Relaxed structures: BaBePH

Films of BaBePH with (11-20) faces were cut to different thicknesses. Each has the bulk's composition, and bare surfaces. Indices refer to the conventional cell of the ordered crystal (P3m1). The in-plane lattice was held at the bulk's, and all atoms relaxed.

BaBePH (P3m1), relaxed in rVV10+SOC (our DFT code):
{"group": "P3m1", "cell": {"a": 4.035, "c": 4.99}, "sites": [["Ba", "1a", 0, 0, 0.0008], ["Be", "1b", "1/3", "2/3", 0.5492], ["H", "1b", "1/3", "2/3", 0.8386], ["P", "1c", "2/3", "1/3", 0.4706]]}

BaBePH (P3m1), relaxed in r2SCAN+D4 (our DFT code):
{"group": "P3m1", "cell": {"a": 4.005, "c": 4.96}, "sites": [["Ba", "1a", 0, 0, 0.9981], ["Be", "1b", "1/3", "2/3", 0.5483], ["H", "1b", "1/3", "2/3", 0.8404], ["P", "1c", "2/3", "1/3", 0.4722]]}

The (11-20) surface of BaBePH (P3m1), 6.0 Å film, relaxed in HSE06 (our DFT code):
12
Lattice="4.9464 0 0 0 6.9363 0 0 0 16.9698" pbc="T T F"
H 2.821 1.596 5.593
Ba 4.389 3.632 6.239
P 2.077 5.703 6.597
Be 2.269 0.883 6.692
P 2.087 2.176 8.485
H 0.203 4.395 8.485
Be 1.718 4.578 8.485
Ba 4.653 6.842 8.485
Be 2.269 0.883 10.278
P 2.077 5.703 10.373
Ba 4.389 3.632 10.731
H 2.821 1.596 11.377

The (11-20) surface of BaBePH (P3m1), 6.0 Å film, relaxed in PBEsol (GPAW):
12
Lattice="4.8906 0 0 0 6.9071 0 0 0 16.9698" pbc="T T F"
H 2.701 1.64 5.552
Ba 4.378 3.574 6.249
P 2.084 5.672 6.597
Be 2.227 0.89 6.682
P 2.071 2.176 8.485
H 0.213 4.371 8.485
Be 1.746 4.54 8.485
Ba 4.6 6.804 8.485
Be 2.227 0.89 10.288
P 2.084 5.672 10.373
Ba 4.378 3.574 10.72
H 2.701 1.64 11.418

The (11-20) surface of BaBePH (P3m1), 6.0 Å film, relaxed in r2SCAN (our DFT code):
12
Lattice="4.9758 0 0 0 6.9642 0 0 0 16.9698" pbc="T T F"
H 2.839 1.6 5.59
Ba 4.416 3.641 6.236
P 2.09 5.729 6.594
Be 2.279 0.884 6.683
P 2.095 2.181 8.485
H 0.214 4.42 8.485
Be 1.724 4.603 8.485
Ba 4.675 6.874 8.485
Be 2.279 0.884 10.286
P 2.09 5.729 10.376
Ba 4.416 3.641 10.734
H 2.839 1.6 11.38

The (11-20) surface of BaBePH (P3m1), 6.0 Å film, relaxed in rVV10+SOC (our DFT code):
12
Lattice="4.9901 0 0 0 6.9913 0 0 0 16.9698" pbc="T T F"
H 2.841 1.61 5.586
Ba 4.423 3.645 6.228
P 2.104 5.753 6.585
Be 2.285 0.889 6.671
P 2.102 2.187 8.485
H 0.223 4.436 8.485
Be 1.726 4.625 8.485
Ba 4.693 6.909 8.485
Be 2.285 0.889 10.298
P 2.104 5.753 10.385
Ba 4.423 3.645 10.742
H 2.841 1.61 11.384

The (11-20) surface of BaBePH (P3m1), 6.0 Å film, relaxed in r2SCAN+D4 (our DFT code):
12
Lattice="4.9606 0 0 0 6.9369 0 0 0 16.9698" pbc="T T F"
H 2.797 1.612 5.582
Ba 4.422 3.618 6.231
P 2.093 5.703 6.594
Be 2.267 0.884 6.681
P 2.095 2.173 8.485
H 0.218 4.398 8.485
Be 1.73 4.576 8.485
Ba 4.66 6.842 8.485
Be 2.267 0.884 10.288
P 2.093 5.703 10.375
Ba 4.422 3.618 10.739
H 2.797 1.612 11.388

The (11-20) surface of BaBePH (P3m1), 9.9 Å film, relaxed in HSE06 (our DFT code):
20
Lattice="4.9464 0 0 0 6.9363 0 0 0 20.9396" pbc="T T F"
H 2.56 1.801 5.507
Ba 4.649 3.63 6.168
P 2.34 5.771 6.595
Be 2.387 0.979 6.67
H 0.51 4.447 8.373
P 2.388 2.214 8.459
Be 1.997 4.576 8.451
Ba 4.794 6.825 8.458
H 0.589 1.082 10.47
Be 2.042 1.065 10.47
Ba 4.715 3.381 10.47
P 2.352 5.663 10.47
P 2.388 2.214 12.481
Be 1.997 4.576 12.488
Ba 4.794 6.825 12.482
H 0.51 4.447 12.566
Be 2.387 0.979 14.269
P 2.34 5.771 14.345
Ba 4.649 3.63 14.771
H 2.56 1.801 15.433

The (11-20) surface of BaBePH (P3m1), 9.9 Å film, relaxed in PBEsol (GPAW):
20
Lattice="4.8906 0 0 0 6.9071 0 0 0 20.9396" pbc="T T F"
H 2.38 1.851 5.511
Ba 4.654 3.571 6.184
P 2.328 5.74 6.593
Be 2.328 0.982 6.674
H 0.517 4.426 8.373
P 2.372 2.209 8.468
Be 2.02 4.549 8.457
Ba 4.738 6.791 8.467
H 0.593 1.072 10.47
Be 2.062 1.06 10.47
Ba 4.685 3.365 10.47
P 2.341 5.638 10.47
P 2.372 2.209 12.471
Be 2.02 4.549 12.483
Ba 4.738 6.791 12.473
H 0.517 4.426 12.567
Be 2.328 0.982 14.266
P 2.328 5.74 14.346
Ba 4.654 3.571 14.756
H 2.38 1.851 15.429

The (11-20) surface of BaBePH (P3m1), 9.9 Å film, relaxed in r2SCAN (our DFT code):
20
Lattice="4.9758 0 0 0 6.9642 0 0 0 20.9396" pbc="T T F"
H 2.547 1.811 5.491
Ba 4.683 3.636 6.154
P 2.357 5.797 6.582
Be 2.394 0.981 6.653
P 2.406 2.221 8.448
H 0.527 4.467 8.366
Be 2.011 4.597 8.439
Ba 4.817 6.853 8.455
H 0.607 1.087 10.47
Be 2.057 1.07 10.47
Ba 4.743 3.394 10.47
P 2.37 5.685 10.47
P 2.406 2.221 12.492
Be 2.011 4.597 12.5
Ba 4.817 6.853 12.485
H 0.527 4.467 12.574
Be 2.394 0.981 14.287
P 2.357 5.797 14.358
Ba 4.683 3.636 14.786
H 2.547 1.811 15.448

The (11-20) surface of BaBePH (P3m1), 9.9 Å film, relaxed in rVV10+SOC (our DFT code):
20
Lattice="4.9901 0 0 0 6.9913 0 0 0 20.9396" pbc="T T F"
H 2.56 1.821 5.484
Ba 4.671 3.637 6.137
Be 2.401 0.988 6.638
P 2.364 5.823 6.562
P 2.423 2.229 8.44
H 0.537 4.48 8.354
Be 2.014 4.617 8.43
Ba 4.829 6.881 8.446
H 0.62 1.094 10.47
Be 2.066 1.079 10.47
Ba 4.747 3.409 10.47
P 2.388 5.707 10.47
P 2.423 2.229 12.499
Be 2.014 4.617 12.51
Ba 4.829 6.881 12.494
H 0.537 4.48 12.586
Be 2.401 0.988 14.302
P 2.364 5.823 14.377
Ba 4.671 3.637 14.803
H 2.56 1.821 15.455

The (11-20) surface of BaBePH (P3m1), 9.9 Å film, relaxed in r2SCAN+D4 (our DFT code):
20
Lattice="4.9606 0 0 0 6.9369 0 0 0 20.9396" pbc="T T F"
H 2.457 1.827 5.502
Ba 4.713 3.612 6.156
P 2.359 5.772 6.586
Be 2.371 0.981 6.66
H 0.532 4.449 8.37
Be 2.017 4.575 8.445
P 2.407 2.212 8.456
Ba 4.802 6.824 8.46
H 0.611 1.079 10.47
Be 2.06 1.062 10.47
Ba 4.74 3.378 10.47
P 2.372 5.66 10.47
P 2.407 2.212 12.484
Be 2.017 4.575 12.495
Ba 4.802 6.824 12.479
H 0.532 4.449 12.569
Be 2.371 0.981 14.279
P 2.359 5.772 14.354
Ba 4.713 3.612 14.784
H 2.457 1.827 15.438

The (11-20) surface of BaBePH (P3m1), 13.9 Å film, relaxed in HSE06 (our DFT code):
28
Lattice="4.9464 0 0 0 6.9363 0 0 0 24.9094" pbc="T T F"
H 2.608 1.837 5.491
Ba 4.725 3.658 6.151
P 2.415 5.803 6.582
Be 2.449 1.012 6.656
H 0.584 4.483 8.349
P 2.446 2.243 8.445
Be 2.069 4.604 8.435
Ba 4.86 6.853 8.438
H 0.637 1.094 10.445
Ba 4.787 3.4 10.428
Be 2.09 1.085 10.474
P 2.433 5.698 10.465
P 2.459 2.238 12.455
H 0.607 4.535 12.455
Be 2.064 4.555 12.455
Ba 4.791 6.862 12.455
Be 2.09 1.085 14.435
P 2.433 5.698 14.444
H 0.637 1.094 14.465
Ba 4.787 3.4 14.481
P 2.446 2.243 16.464
Be 2.069 4.604 16.474
Ba 4.86 6.853 16.471
H 0.584 4.483 16.561
Be 2.449 1.012 18.254
P 2.415 5.803 18.327
Ba 4.725 3.658 18.759
H 2.608 1.837 19.418

The (11-20) surface of BaBePH (P3m1), 13.9 Å film, relaxed in PBEsol (GPAW):
28
Lattice="4.8906 0 0 0 6.9071 0 0 0 24.9094" pbc="T T F"
H 2.432 1.882 5.503
Ba 4.72 3.597 6.175
P 2.394 5.771 6.588
Be 2.386 1.013 6.667
H 0.582 4.461 8.355
Be 2.083 4.578 8.449
P 2.424 2.238 8.462
Ba 4.798 6.819 8.452
H 0.633 1.088 10.446
Ba 4.748 3.387 10.436
Be 2.102 1.082 10.476
P 2.412 5.675 10.47
P 2.432 2.231 12.455
H 0.605 4.519 12.455
Be 2.078 4.535 12.455
Ba 4.752 6.837 12.455
Be 2.102 1.082 14.434
P 2.412 5.675 14.439
H 0.633 1.088 14.463
Ba 4.748 3.387 14.474
P 2.424 2.238 16.448
Be 2.083 4.578 16.46
Ba 4.798 6.819 16.457
H 0.582 4.461 16.555
Be 2.386 1.013 18.243
P 2.394 5.771 18.321
Ba 4.72 3.597 18.734
H 2.432 1.882 19.406

The (11-20) surface of BaBePH (P3m1), 13.9 Å film, relaxed in r2SCAN (our DFT code):
28
Lattice="4.9758 0 0 0 6.9642 0 0 0 24.9094" pbc="T T F"
H 2.573 1.852 5.466
Ba 4.765 3.663 6.127
Be 2.45 1.016 6.63
P 2.432 5.829 6.56
H 0.602 4.505 8.332
P 2.465 2.25 8.426
Be 2.083 4.626 8.413
Ba 4.882 6.881 8.428
H 0.657 1.098 10.439
Ba 4.816 3.413 10.418
Be 2.105 1.089 10.469
P 2.452 5.72 10.457
P 2.481 2.245 12.455
H 0.626 4.551 12.455
Be 2.079 4.572 12.455
Ba 4.819 6.887 12.455
Be 2.105 1.089 14.441
H 0.657 1.098 14.47
Ba 4.816 3.413 14.491
P 2.452 5.72 14.452
P 2.465 2.25 16.484
Be 2.083 4.626 16.496
Ba 4.882 6.881 16.482
H 0.602 4.505 16.578
Be 2.45 1.016 18.28
P 2.432 5.829 18.349
Ba 4.765 3.663 18.782
H 2.573 1.852 19.443

The (11-20) surface of BaBePH (P3m1), 13.9 Å film, relaxed in rVV10+SOC (our DFT code):
28
Lattice="4.9901 0 0 0 6.9913 0 0 0 24.9094" pbc="T T F"
H 2.611 1.857 5.453
Ba 4.742 3.664 6.104
P 2.436 5.856 6.534
Be 2.461 1.022 6.608
H 0.608 4.518 8.313
P 2.477 2.259 8.411
Be 2.083 4.645 8.396
Ba 4.894 6.911 8.41
H 0.665 1.105 10.433
Ba 4.819 3.428 10.411
P 2.467 5.743 10.45
Be 2.11 1.096 10.464
P 2.496 2.256 12.455
H 0.634 4.57 12.455
Be 2.084 4.592 12.455
Ba 4.822 6.915 12.455
Be 2.11 1.096 14.445
H 0.665 1.105 14.476
Ba 4.819 3.428 14.499
P 2.467 5.743 14.46
P 2.477 2.259 16.498
Be 2.083 4.645 16.513
Ba 4.894 6.911 16.499
H 0.608 4.518 16.597
Be 2.461 1.022 18.301
P 2.436 5.856 18.376
Ba 4.742 3.664 18.805
H 2.611 1.857 19.456

The (11-20) surface of BaBePH (P3m1), 13.9 Å film, relaxed in r2SCAN+D4 (our DFT code):
28
Lattice="4.9606 0 0 0 6.9369 0 0 0 24.9094" pbc="T T F"
H 2.545 1.854 5.485
Ba 4.775 3.643 6.138
Be 2.438 1.014 6.644
P 2.427 5.804 6.572
H 0.598 4.486 8.344
P 2.457 2.243 8.44
Be 2.08 4.604 8.426
Ba 4.866 6.854 8.44
H 0.651 1.094 10.445
Ba 4.803 3.4 10.425
Be 2.099 1.084 10.474
P 2.444 5.698 10.464
P 2.471 2.237 12.455
H 0.62 4.534 12.455
Be 2.074 4.553 12.455
Ba 4.806 6.861 12.455
Be 2.099 1.084 14.435
P 2.444 5.698 14.446
H 0.651 1.094 14.464
Ba 4.803 3.4 14.484
P 2.457 2.243 16.47
Be 2.08 4.604 16.483
Ba 4.866 6.854 16.47
H 0.598 4.486 16.565
Be 2.438 1.014 18.265
P 2.427 5.804 18.337
Ba 4.775 3.643 18.772
H 2.545 1.854 19.425

The (11-20) surface of BaBePH (P3m1), 17.9 Å film, relaxed in HSE06 (our DFT code):
36
Lattice="4.9464 0 0 0 6.9363 0 0 0 28.8792" pbc="T T F"
H 2.503 1.876 5.477
Ba 4.818 3.674 6.131
Be 2.453 1.033 6.641
P 2.458 5.819 6.564
H 0.632 4.503 8.335
P 2.491 2.26 8.431
Be 2.117 4.623 8.422
Ba 4.888 6.867 8.424
H 0.684 1.109 10.423
Ba 4.833 3.414 10.41
P 2.481 5.715 10.45
Be 2.134 1.101 10.457
P 2.498 2.251 12.44
H 0.659 4.556 12.429
Be 2.112 4.566 12.439
Ba 4.838 6.875 12.435
H 0.666 1.092 14.44
Be 2.117 1.09 14.44
Ba 4.84 3.406 14.44
P 2.488 5.716 14.44
P 2.498 2.251 16.439
Be 2.112 4.566 16.441
Ba 4.838 6.875 16.444
H 0.659 4.556 16.451
Be 2.134 1.101 18.422
P 2.481 5.715 18.429
H 0.684 1.109 18.456
Ba 4.833 3.414 18.469
P 2.491 2.26 20.448
H 0.632 4.503 20.544
Be 2.117 4.623 20.457
Ba 4.888 6.867 20.456
Be 2.453 1.033 22.239
P 2.458 5.819 22.315
Ba 4.818 3.674 22.748
H 2.503 1.876 23.403

The (11-20) surface of BaBePH (P3m1), 17.9 Å film, relaxed in PBEsol (GPAW):
36
Lattice="4.8906 0 0 0 6.9071 0 0 0 28.8792" pbc="T T F"
H 2.422 1.905 5.496
Ba 4.767 3.613 6.166
P 2.428 5.788 6.578
Be 2.41 1.031 6.658
H 0.618 4.479 8.347
Be 2.12 4.595 8.44
Ba 4.829 6.835 8.442
P 2.46 2.255 8.453
H 0.669 1.104 10.433
Ba 4.784 3.402 10.425
Be 2.137 1.099 10.466
P 2.451 5.692 10.461
P 2.462 2.245 12.447
H 0.645 4.541 12.434
Be 2.117 4.549 12.446
Ba 4.789 6.851 12.441
H 0.651 1.09 14.44
Be 2.121 1.09 14.44
Ba 4.79 3.395 14.44
P 2.455 5.696 14.44
P 2.462 2.245 16.432
H 0.645 4.541 16.445
Be 2.117 4.549 16.433
Ba 4.789 6.851 16.438
H 0.669 1.104 18.447
Be 2.137 1.099 18.414
P 2.451 5.692 18.418
Ba 4.784 3.402 18.454
P 2.46 2.255 20.426
Be 2.12 4.595 20.439
Ba 4.829 6.835 20.437
H 0.618 4.479 20.533
Be 2.41 1.031 22.221
P 2.428 5.788 22.301
Ba 4.767 3.613 22.714
H 2.422 1.905 23.383

The (11-20) surface of BaBePH (P3m1), 17.9 Å film, relaxed in r2SCAN (our DFT code):
36
Lattice="4.9758 0 0 0 6.9642 0 0 0 28.8792" pbc="T T F"
H 2.47 1.884 5.443
Ba 4.858 3.679 6.1
P 2.473 5.847 6.534
Be 2.454 1.036 6.606
H 0.649 4.526 8.311
P 2.509 2.268 8.402
Be 2.13 4.646 8.393
Ba 4.91 6.897 8.403
H 0.7 1.114 10.409
Be 2.148 1.106 10.443
Ba 4.861 3.427 10.392
P 2.499 5.738 10.434
P 2.517 2.259 12.432
H 0.675 4.573 12.42
Be 2.126 4.584 12.429
Ba 4.865 6.902 12.427
H 0.683 1.096 14.44
Be 2.132 1.094 14.44
Ba 4.867 3.419 14.44
P 2.506 5.738 14.44
P 2.517 2.259 16.447
H 0.675 4.573 16.459
Be 2.126 4.584 16.45
Ba 4.865 6.902 16.452
Be 2.148 1.106 18.437
P 2.499 5.738 18.445
H 0.7 1.114 18.471
Ba 4.861 3.427 18.487
P 2.509 2.268 20.477
Be 2.13 4.646 20.487
Ba 4.91 6.897 20.476
H 0.649 4.526 20.569
Be 2.454 1.036 22.273
P 2.473 5.847 22.345
Ba 4.858 3.679 22.779
H 2.47 1.884 23.436

The (11-20) surface of BaBePH (P3m1), 17.9 Å film, relaxed in rVV10+SOC (our DFT code):
36
Lattice="4.9901 0 0 0 6.9913 0 0 0 28.8792" pbc="T T F"
H 2.626 1.878 5.418
Ba 4.778 3.679 6.07
P 2.474 5.875 6.5
Be 2.493 1.041 6.573
H 0.647 4.535 8.278
P 2.517 2.277 8.377
Be 2.12 4.662 8.361
Ba 4.93 6.928 8.376
H 0.703 1.122 10.396
Be 2.146 1.114 10.433
Ba 4.854 3.445 10.376
P 2.508 5.761 10.418
P 2.526 2.271 12.425
H 0.677 4.593 12.411
Be 2.123 4.605 12.421
Ba 4.859 6.931 12.42
H 0.685 1.103 14.44
Be 2.128 1.1 14.44
Ba 4.862 3.435 14.44
P 2.514 5.762 14.44
P 2.526 2.271 16.454
H 0.677 4.593 16.468
Be 2.123 4.605 16.458
Ba 4.859 6.931 16.46
Be 2.146 1.114 18.447
H 0.703 1.122 18.483
Ba 4.854 3.445 18.503
P 2.508 5.761 18.461
P 2.517 2.277 20.502
Be 2.12 4.662 20.518
Ba 4.93 6.928 20.503
H 0.647 4.535 20.601
Be 2.493 1.041 22.307
P 2.474 5.875 22.379
Ba 4.778 3.679 22.809
H 2.626 1.878 23.462

The (11-20) surface of BaBePH (P3m1), 17.9 Å film, relaxed in r2SCAN+D4 (our DFT code):
36
Lattice="4.9606 0 0 0 6.9369 0 0 0 28.8792" pbc="T T F"
H 2.512 1.881 5.468
Ba 4.832 3.659 6.12
Be 2.459 1.033 6.628
P 2.466 5.822 6.555
H 0.639 4.505 8.328
P 2.498 2.26 8.423
Be 2.122 4.622 8.411
Ba 4.899 6.87 8.422
H 0.69 1.11 10.423
Ba 4.844 3.415 10.407
P 2.488 5.715 10.447
Be 2.139 1.102 10.456
P 2.504 2.252 12.439
H 0.665 4.557 12.427
Be 2.117 4.567 12.436
Ba 4.848 6.877 12.435
H 0.672 1.093 14.44
Be 2.122 1.091 14.44
Ba 4.849 3.407 14.44
P 2.493 5.717 14.44
P 2.504 2.252 16.44
Be 2.117 4.567 16.443
Ba 4.848 6.877 16.444
H 0.665 4.557 16.452
Be 2.139 1.102 18.423
P 2.488 5.715 18.432
H 0.69 1.11 18.456
Ba 4.844 3.415 18.473
P 2.498 2.26 20.456
Be 2.122 4.622 20.468
Ba 4.899 6.87 20.457
H 0.639 4.505 20.551
Be 2.459 1.033 22.251
P 2.466 5.822 22.324
Ba 4.832 3.659 22.759
H 2.512 1.881 23.411
